Relaxed crystal structures

Mg3Sc4O9 (R3), relaxed in r2SCAN:
{"group": "R3", "cell": {"a": 5.245, "c": 23.077}, "sites": [["Mg", "3a", 0, 0, 0], ["Mg", "3a", 0, 0, 0.1839], ["Mg", "3a", 0, 0, 0.5633], ["Sc", "3a", 0, 0, 0.3088], ["Sc", "3a", 0, 0, 0.4352], ["Sc", "3a", 0, 0, 0.7427], ["Sc", "3a", 0, 0, 0.8742], ["O", "9b", 0.0229, 0.6597, 0.037], ["O", "9b", 0.0275, 0.3355, 0.9246], ["O", "9b", 0.0302, 0.6971, 0.4865]]}

Ra3Sc4O9 (R-3m), relaxed in r2SCAN:
{"group": "R-3m", "cell": {"a": 5.859, "c": 23.974}, "sites": [["Ra", "3a", 0, 0, 0], ["Ra", "6c", 0, 0, 0.4231], ["Sc", "6c", 0, 0, 0.1578], ["Sc", "6c", 0, 0, 0.2822], ["O", "9e", 0.5, 0, 0], ["O", "18h", 0.1605, 0.8395, 0.7774]]}
